Crystal record: Li2Sn2BrCl5 (P1)

Li2Sn2BrCl5 was built from LiCaCl3 (R3c; itself a constructed crystal) by replacing 16.7% of the Cl by Br in an ordered pattern, then replacing Ca by Sn.

How was it computed?
We optimised the atoms and lattice with plane-wave HSE06 in our DFT code. For comparison we relaxed it with r2SCAN (our DFT code).

Computing times, on virtual CPUs of a shared AMD EPYC server
Method | k-points | One run
HSE06 (our DFT code) | 3×3×3 | 85 s on 1 CPU
r2SCAN (our DFT code) | 5×5×5 | 2.4 min on 1 CPU
r2SCAN+rVV10 (our DFT code) | 5×5×5 | 72 s on 1 CPU
HSEsol (our DFT code) | 3×3×3 | 83 s on 1 CPU
One run is the wall time to compute the 10-atom cell from scratch, at fixed geometry with those k-points, plus any analysis of its bands, orbitals and charges, which differs between methods. Semilocal runs correct the energies, forces and stresses of HSE06 (our DFT code) and HSEsol (our DFT code) for a coarse k-mesh, and a single run's time leaves them out.

The formation energy's elemental references include the Br2 molecule. The HSE06 k-mesh is coarse, which can put its gap about 0.05 eV off.

Where are the atoms?
The crystal is triclinic (P1). Its primitive cell in JSON:
{"lattice_angstrom": [[3.4045, 2.3016, 6.2867], [-3.5277, 2.3027, 6.3527], [-0.0627, -3.9855, 6.1165]], "species": ["Li", "Li", "Br", "Cl", "Cl", "Cl", "Cl", "Cl", "Sn", "Sn"], "fractional": [[0.9915, 0.9936, 0.0034], [0.5158, 0.5133, 0.4816], [0.1628, 0.3048, 0.7412], [0.3096, 0.7014, 0.1729], [0.7259, 0.1633, 0.3145], [0.2071, 0.8078, 0.6691], [0.6719, 0.2233, 0.8102], [0.8072, 0.6739, 0.219], [0.8065, 0.8244, 0.8], [0.3178, 0.3104, 0.3042]]}

What does the calculation predict?
Property | Method and value
Band gap (eV) | HSE06 gives 4.53, r2SCAN gives 3.89
Formation energy (eV/atom) | HSE06 gives −1.362, r2SCAN gives −1.471
Volume per atom (Å³) | HSE06 gives 27.22, r2SCAN gives 26.34

LDA in the program VASP disagrees on the volume per atom, giving 22.88 Å³. BEEF-vdW in the program VASP has no result, as its relaxation didn't settle in 14 steps.

What is known of its stability?
At 0 K, HSE06 finds no imaginary vibration at the zone centre.